Relaxed crystal structures

Zr4O2N3 (R-3m), relaxed in r2SCAN:
{"group": "R-3m", "cell": {"a": 3.294, "c": 34.431}, "sites": [["Zr", "6c", 0, 0, 0.2038], ["Zr", "6c", 0, 0, 0.3851], ["N", "3b", 0, 0, 0.5], ["N", "6c", 0, 0, 0.0892], ["O", "6c", 0, 0, 0.3075]]}

Zr4O2N3 (P-3m1), relaxed in r2SCAN:
{"group": "P-3m1", "cell": {"a": 3.251, "c": 12.725}, "sites": [["N", "1a", 0, 0, 0], ["Zr", "2d", "1/3", "2/3", 0.1019], ["N", "2d", "2/3", "1/3", 0.2118], ["Zr", "2c", 0, 0, 0.3136], ["O", "2d", "1/3", "2/3", 0.3887]]}

Zr12O4N9 (R-3m), relaxed in r2SCAN:
{"group": "R-3m", "cell": {"a": 3.239, "c": 100.934}, "sites": [["N", "3a", 0, 0, 0], ["Zr", "6c", 0, 0, 0.3469], ["N", "6c", 0, 0, 0.3072], ["Zr", "6c", 0, 0, 0.0383], ["O", "6c", 0, 0, 0.3867], ["Zr", "6c", 0, 0, 0.0684], ["N", "6c", 0, 0, 0.2527], ["Zr", "6c", 0, 0, 0.4268], ["N", "6c", 0, 0, 0.1068], ["Zr", "6c", 0, 0, 0.2134], ["N", "6c", 0, 0, 0.4669], ["Zr", "6c", 0, 0, 0.1465], ["O", "6c", 0, 0, 0.1775]]}

Zr4ON3 (R-3m), relaxed in r2SCAN:
{"group": "R-3m", "cell": {"a": 3.245, "c": 31.805}, "sites": [["O", "3a", 0, 0, 0], ["Zr", "6c", 0, 0, 0.124], ["N", "6c", 0, 0, 0.2498], ["Zr", "6c", 0, 0, 0.3782], ["N", "3b", 0, 0, 0.5]]}

RbScZr2O2N2 (R3m), relaxed in r2SCAN:
{"group": "R3m", "cell": {"a": 3.25, "c": 35.11}, "sites": [["Rb", "3a", 0, 0, 0], ["N", "3a", 0, 0, 0.127], ["Zr", "3a", 0, 0, 0.2382], ["O", "3a", 0, 0, 0.3933], ["Zr", "3a", 0, 0, 0.4993], ["O", "3a", 0, 0, 0.6065], ["Sc", "3a", 0, 0, 0.7573], ["N", "3a", 0, 0, 0.8702]]}

KScZr2O2N2 (R-3m), relaxed in r2SCAN:
{"group": "R-3m", "cell": {"a": 3.23, "c": 34.354}, "sites": [["K", "3a", 0, 0, 0], ["Sc", "3b", 0, 0, 0.5], ["Zr", "6c", 0, 0, 0.2413], ["N", "6c", 0, 0, 0.1279], ["O", "6c", 0, 0, 0.3895]]}

K2Zr6O6N3 (P-31m), relaxed in r2SCAN:
{"group": "P-31m", "cell": {"a": 5.595, "c": 8.955}, "sites": [["K", "2c", "1/3", "2/3", 0], ["O", "6k", 0.3393, 0, 0.2263], ["Zr", "6k", 0.6752, 0, 0.355], ["N", "1b", 0, 0, 0.5], ["N", "2d", "1/3", "2/3", 0.5]]}

KZr3O2N2 (R3m), relaxed in r2SCAN:
{"group": "R3m", "cell": {"a": 3.226, "c": 35.413}, "sites": [["K", "3a", 0, 0, 0], ["O", "3a", 0, 0, 0.724], ["Zr", "3a", 0, 0, 0.0917], ["N", "3a", 0, 0, 0.4628], ["Zr", "3a", 0, 0, 0.1723], ["N", "3a", 0, 0, 0.8763], ["Zr", "3a", 0, 0, 0.5777], ["O", "3a", 0, 0, 0.2799]]}

KZr3O2N2 (P63mc), relaxed in PBEsol:
{"group": "P6_3mc", "cell": {"a": 3.201, "c": 23.115}, "sites": [["K", "2b", "1/3", "2/3", 0], ["O", "2a", 0, 0, 0.0805], ["Zr", "2b", "1/3", "2/3", 0.6356], ["N", "2a", 0, 0, 0.1941], ["Zr", "2b", "1/3", "2/3", 0.2492], ["N", "2b", "1/3", "2/3", 0.8071], ["Zr", "2a", 0, 0, 0.3627], ["O", "2b", "1/3", "2/3", 0.4154]]}

KZr2TaON3 (R3m), relaxed in PBEsol:
{"group": "R3m", "cell": {"a": 3.183, "c": 34.327}, "sites": [["K", "3a", 0, 0, 0], ["N", "3a", 0, 0, 0.1241], ["Zr", "3a", 0, 0, 0.2399], ["N", "3a", 0, 0, 0.3912], ["Zr", "3a", 0, 0, 0.4974], ["O", "3a", 0, 0, 0.6086], ["Ta", "3a", 0, 0, 0.7555], ["N", "3a", 0, 0, 0.8703]]}

RbScZr2O2N2 (P63mc), relaxed in r2SCAN:
{"group": "P6_3mc", "cell": {"a": 3.23, "c": 23.649}, "sites": [["Rb", "2b", "1/3", "2/3", 0], ["O", "2a", 0, 0, 0.0861], ["Zr", "2b", "1/3", "2/3", 0.6404], ["N", "2a", 0, 0, 0.1984], ["Zr", "2b", "1/3", "2/3", 0.2495], ["N", "2b", "1/3", "2/3", 0.8076], ["Sc", "2a", 0, 0, 0.3632], ["O", "2b", "1/3", "2/3", 0.4072]]}

KZr3O2N2 (P63/mmc), relaxed in r2SCAN:
{"group": "P6_3/mmc", "cell": {"a": 3.227, "c": 23.254}, "sites": [["K", "2a", 0, 0, 0], ["Zr", "2c", "1/3", "2/3", 0.25], ["O", "4f", "1/3", "2/3", 0.083], ["Zr", "4f", "1/3", "2/3", 0.6359], ["N", "4e", 0, 0, 0.1894]]}

KZr3O2N2 (P-3m1), relaxed in r2SCAN:
{"group": "P-3m1", "cell": {"a": 3.204, "c": 11.762}, "sites": [["K", "1a", 0, 0, 0], ["O", "2d", "1/3", "2/3", 0.1643], ["Zr", "2d", "2/3", "1/3", 0.2723], ["N", "2d", "1/3", "2/3", 0.3899], ["Zr", "1b", 0, 0, 0.5]]}
